Relaxed surfaces of TiNb3C4 (Cmmm)

Miller indices refer to the conventional cell with roughly a = 6.3 Å, b = 9.0 Å, c = 3.2 Å. A slab's termination, or an adsorbate's site, needn't be the most stable one. Unless it was free, the lattice is the bulk crystal's, which may come from another functional.

A (010) slab (8 C, 6 Nb and 2 Ti atoms), relaxed in RPBE with the first 8 atoms held:
16
Lattice="3.1599 0 0 0 6.3263 0 0 0 21.5041" pbc="T T F"
C 1.58 1.572 6.109
C 1.58 4.755 6.109
Ti 0 0 6.268
Nb 0 3.163 6.262
C 0 0 8.355
Nb 1.58 1.582 8.375
C 0 3.163 8.394
Nb 1.58 4.745 8.375
Nb 0 0 10.544
Ti 0 3.163 10.54
C 1.58 1.613 10.638
C 1.58 4.713 10.638
Nb 1.58 1.589 12.693
Nb 1.58 4.737 12.693
C 0 0 12.888
C 0 3.163 12.865

A (010) slab with O added as an adsorbate (16 C, 12 Nb, 1 O and 4 Ti atoms), relaxed in RPBE with the first 16 atoms held:
33
Lattice="6.3198 0 0 0 6.3263 0 0 0 21.5041" pbc="T T F"
C 1.58 1.572 6.109
C 4.74 1.572 6.109
C 1.58 4.755 6.109
C 4.74 4.755 6.109
Ti 0 0 6.268
Ti 3.16 0 6.268
Nb 0 3.163 6.262
Nb 3.16 3.163 6.262
C 0 0 8.355
C 3.16 0 8.355
Nb 1.58 1.582 8.375
Nb 4.74 1.582 8.375
C 0 3.163 8.394
C 3.16 3.163 8.394
Nb 1.58 4.745 8.375
Nb 4.74 4.745 8.375
C 1.58 1.611 10.643
C 4.74 1.605 10.632
Ti 0.037 3.2 10.561
Ti 3.123 3.2 10.561
C 1.58 4.722 10.617
C 4.74 4.712 10.643
Nb 0.037 6.289 10.556
Nb 3.123 6.289 10.556
Nb 1.58 1.596 12.711
Nb 4.74 1.596 12.687
Nb 4.74 4.738 12.711
C 3.176 0.021 12.874
C 6.303 0.021 12.874
C 3.176 3.152 12.86
C 6.304 3.152 12.86
Nb 1.58 4.747 13.323
O 1.58 4.74 15.051

A (010) slab with O added as an adsorbate (16 C, 12 Nb, 1 O and 4 Ti atoms), relaxed in RPBE with the first 16 atoms held:
33
Lattice="6.3198 0 0 0 6.3263 0 0 0 21.5041" pbc="T T F"
C 0 0 6.099
C 3.16 0 6.099
C 0 3.163 6.134
C 3.16 3.163 6.134
Nb 1.58 1.588 6.305
Nb 4.74 1.588 6.305
Nb 1.58 4.738 6.305
Nb 4.74 4.738 6.305
Nb 0 0 8.394
Nb 3.16 0 8.394
C 1.58 1.606 8.394
C 4.74 1.606 8.394
Ti 0 3.163 8.394
Ti 3.16 3.163 8.394
C 1.58 4.72 8.394
C 4.74 4.72 8.394
Nb 1.545 1.595 10.594
Nb 4.774 1.595 10.594
C 0 3.163 10.597
C 3.16 3.163 10.648
Nb 1.545 4.732 10.594
Nb 4.774 4.732 10.594
C 0 0 10.673
C 3.16 0 10.655
Ti 3.16 0 12.738
Nb 3.16 3.163 12.749
Ti 0 0 12.757
C 1.602 1.555 12.869
C 4.718 1.555 12.869
C 1.602 4.771 12.869
C 4.718 4.771 12.869
Nb 0 3.163 13.342
O 0 3.163 15.068

A (010) slab with O added as an adsorbate (16 C, 12 Nb, 1 O and 4 Ti atoms), relaxed in RPBE with the first 16 atoms held:
33
Lattice="6.3198 0 0 0 6.3263 0 0 0 21.5041" pbc="T T F"
C 0 0 6.099
C 3.16 0 6.099
C 0 3.163 6.134
C 3.16 3.163 6.134
Nb 1.58 1.588 6.305
Nb 4.74 1.588 6.305
Nb 1.58 4.738 6.305
Nb 4.74 4.738 6.305
Nb 0 0 8.394
Nb 3.16 0 8.394
C 1.58 1.606 8.394
C 4.74 1.606 8.394
Ti 0 3.163 8.394
Ti 3.16 3.163 8.394
C 1.58 4.72 8.394
C 4.74 4.72 8.394
Nb 1.58 1.541 10.555
Nb 4.74 1.541 10.568
C 0.002 3.158 10.625
C 3.158 3.158 10.625
Nb 1.58 4.783 10.587
Nb 4.74 4.765 10.553
C 3.165 6.324 10.672
C 6.315 6.324 10.672
Nb 3.174 3.19 12.703
Nb 6.306 3.191 12.703
C 1.58 4.671 12.798
Ti 3.196 6.304 12.778
Ti 6.282 6.303 12.775
C 4.74 1.563 12.912
C 4.74 4.771 12.881
C 1.581 1.642 13.124
O 1.58 0.637 14.033

A (010) slab (16 C, 12 Nb and 4 Ti atoms), relaxed in RPBE with the first 16 atoms held:
32
Lattice="6.3198 0 0 0 6.3263 0 0 0 21.5041" pbc="T T F"
C 1.58 1.572 6.109
C 4.74 1.572 6.109
C 1.58 4.755 6.109
C 4.74 4.755 6.109
Ti 0 0 6.268
Ti 3.16 0 6.268
Nb 0 3.163 6.262
Nb 3.16 3.163 6.262
C 0 0 8.355
C 3.16 0 8.355
Nb 1.58 1.582 8.375
Nb 4.74 1.582 8.375
C 0 3.163 8.394
C 3.16 3.163 8.394
Nb 1.58 4.745 8.375
Nb 4.74 4.745 8.375
Nb 0 0 10.541
Nb 3.16 0 10.541
Ti 0 3.163 10.54
Ti 3.16 3.163 10.54
C 1.58 1.614 10.637
C 4.74 1.612 10.636
C 1.58 4.713 10.637
C 4.74 4.712 10.637
Nb 1.58 1.59 12.69
Nb 4.74 1.589 12.69
Nb 1.58 4.738 12.69
Nb 4.74 4.736 12.69
C 0 0 12.883
C 3.16 0 12.883
C 0 3.163 12.863
C 3.16 3.163 12.863
